Relaxed crystal structures

Mn2FeNbO6 (R3), relaxed in r2SCAN+U+rVV10:
{"group": "R3", "cell": {"a": 5.252, "c": 13.903}, "sites": [["Mn", "3a", 0, 0, 0], ["Mn", "3a", 0, 0, 0.4942], ["Fe", "3a", 0, 0, 0.7194], ["Nb", "3a", 0, 0, 0.2164], ["O", "9b", 0.0496, 0.3425, 0.2816], ["O", "9b", 0.0529, 0.7011, 0.7827]]}

MnReSbO7 (P-3), relaxed in r2SCAN+U+rVV10:
{"group": "P-3", "cell": {"a": 5.238, "c": 11.796}, "sites": [["Mn", "2c", 0, 0, 0.1933], ["Sb", "2d", "1/3", "2/3", -0.0016], ["Re", "2d", "1/3", "2/3", 0.3564], ["O", "6g", 0.3598, -0.0014, 0.0911], ["O", "6g", 0.2916, 0.3368, 0.3052], ["O", "2d", "1/3", "2/3", 0.5008]]}

MnReAsO7 (P-3), relaxed in r2SCAN+U+rVV10:
{"group": "P-3", "cell": {"a": 4.897, "c": 12.182}, "sites": [["Mn", "2c", 0, 0, 0.1868], ["As", "2d", "1/3", "2/3", -0.001], ["Re", "2d", "1/3", "2/3", 0.3526], ["O", "6g", 0.3722, -0.0009, 0.0832], ["O", "6g", 0.3201, 0.33, 0.3007], ["O", "2d", "1/3", "2/3", 0.4922]]}

CaMnSbO7 (P-3), relaxed in r2SCAN+U+rVV10:
{"group": "P-3", "cell": {"a": 5.259, "c": 12.132}, "sites": [["Ca", "2c", 0, 0, 0.2043], ["Sb", "2d", "1/3", "2/3", -0.0001], ["Mn", "2d", "1/3", "2/3", 0.3655], ["O", "6g", 0.3696, 0, 0.09], ["O", "6g", 0.3185, 0.3725, 0.3206], ["O", "2d", "1/3", "2/3", 0.4943]]}

KMnO4 (Pnma), relaxed in r2SCAN+U+rVV10:
{"group": "Pnma", "cell": {"a": 8.96, "b": 5.526, "c": 7.259}, "sites": [["K", "4c", 0.1817, 0.25, 0.1589], ["Mn", "4c", 0.064, 0.25, 0.6945], ["O", "4c", 0.9034, 0.25, 0.601], ["O", "4c", 0.1915, 0.25, 0.5417], ["O", "8d", 0.0816, 0.0147, 0.8205]]}

MnScReO7 (P-3), relaxed in r2SCAN+U+rVV10:
{"group": "P-3", "cell": {"a": 4.969, "c": 11.854}, "sites": [["Sc", "2c", 0, 0, 0.17], ["Mn", "2d", "1/3", "2/3", -0.0008], ["Re", "2d", "1/3", "2/3", 0.3506], ["O", "6g", 0.3587, -0.0013, 0.0869], ["O", "6g", 0.3036, 0.3254, 0.2998], ["O", "2d", "1/3", "2/3", 0.494]]}

MnAlReO7 (P-3), relaxed in r2SCAN+U+rVV10:
{"group": "P-3", "cell": {"a": 4.835, "c": 11.21}, "sites": [["Al", "2c", 0, 0, 0.1676], ["Mn", "2d", "1/3", "2/3", -0.0015], ["Re", "2d", "1/3", "2/3", 0.3405], ["O", "6g", 0.3419, -0.0004, 0.0916], ["O", "6g", 0.2927, 0.31, 0.2886], ["O", "2d", "1/3", "2/3", 0.492]]}

MnInReO7 (P-3), relaxed in r2SCAN+U+rVV10:
{"group": "P-3", "cell": {"a": 5.015, "c": 11.878}, "sites": [["In", "2c", 0, 0, 0.1693], ["Mn", "2d", "1/3", "2/3", -0.0008], ["Re", "2d", "1/3", "2/3", 0.3515], ["O", "6g", 0.3696, -0.0008, 0.0872], ["O", "6g", 0.3038, 0.3272, 0.3018], ["O", "2d", "1/3", "2/3", 0.4946]]}

MnHfMoO7 (P-3), relaxed in r2SCAN+U+rVV10:
{"group": "P-3", "cell": {"a": 4.988, "c": 11.772}, "sites": [["Hf", "2c", 0, 0, 0.1848], ["Mn", "2d", "1/3", "2/3", -0.0006], ["Mo", "2d", "1/3", "2/3", 0.3545], ["O", "6g", 0.3547, -0.0011, 0.0864], ["O", "6g", 0.3083, 0.3238, 0.2957], ["O", "2d", "1/3", "2/3", 0.4984]]}

MnCrZrO7 (P-3), relaxed in r2SCAN+U+rVV10:
{"group": "P-3", "cell": {"a": 4.947, "c": 11.651}, "sites": [["Zr", "2c", 0, 0, 0.1909], ["Mn", "2d", "1/3", "2/3", -0.0001], ["Cr", "2d", "1/3", "2/3", 0.3536], ["O", "6g", 0.3553, -0.0002, 0.088], ["O", "6g", 0.309, 0.3413, 0.302], ["O", "2d", "1/3", "2/3", 0.4876]]}

MnCrHfO7 (P-3), relaxed in r2SCAN+U+rVV10:
{"group": "P-3", "cell": {"a": 4.936, "c": 11.587}, "sites": [["Hf", "2c", 0, 0, 0.1904], ["Mn", "2d", "1/3", "2/3", -0.0001], ["Cr", "2d", "1/3", "2/3", 0.3527], ["O", "6g", 0.354, 0.0001, 0.0884], ["O", "6g", 0.3077, 0.3399, 0.3009], ["O", "2d", "1/3", "2/3", 0.4875]]}

MnCrHfO7 (P-3), relaxed in r2SCAN:
{"group": "P-3", "cell": {"a": 4.945, "c": 11.842}, "sites": [["Hf", "2c", 0, 0, 0.1865], ["Mn", "2d", "1/3", "2/3", -0.0001], ["Cr", "2d", "1/3", "2/3", 0.346], ["O", "6g", 0.3543, 0.0002, 0.0862], ["O", "6g", 0.3054, 0.3395, 0.2952], ["O", "2d", "1/3", "2/3", 0.4777]]}

MnCrTiO7 (P-3), relaxed in r2SCAN+U+rVV10:
{"group": "P-3", "cell": {"a": 4.855, "c": 11.202}, "sites": [["Ti", "2c", 0, 0, 0.1885], ["Mn", "2d", "1/3", "2/3", 0], ["Cr", "2d", "1/3", "2/3", 0.3473], ["O", "6g", 0.3443, 0.0009, 0.091], ["O", "6g", 0.2976, 0.3295, 0.2944], ["O", "2d", "1/3", "2/3", 0.4868]]}

MnCrHfO7 (R-3), relaxed in r2SCAN+U+rVV10:
{"group": "R-3", "cell": {"a": 4.93, "c": 35.089}, "sites": [["Hf", "6c", 0, 0, 0.063], ["Mn", "6c", 0, 0, 0.3334], ["Cr", "6c", 0, 0, 0.217], ["O", "18f", 0.3536, -0.0001, 0.0292], ["O", "18f", 0.3412, 0.3118, 0.0992], ["O", "6c", 0, 0, 0.1725]]}

MnCrHfO7 (P-31c), relaxed in r2SCAN+U+rVV10:
{"group": "P-31c", "cell": {"a": 4.936, "c": 23.175}, "sites": [["Hf", "4e", 0, 0, 0.3452], ["Mn", "2c", "1/3", "2/3", 0.25], ["Mn", "2d", "2/3", "1/3", 0.25], ["Cr", "4f", "1/3", "2/3", 0.4264], ["O", "12i", 0.354, 0.0001, 0.2942], ["O", "12i", 0.3077, 0.3399, 0.4004], ["O", "4f", "1/3", "2/3", 0.4937]]}
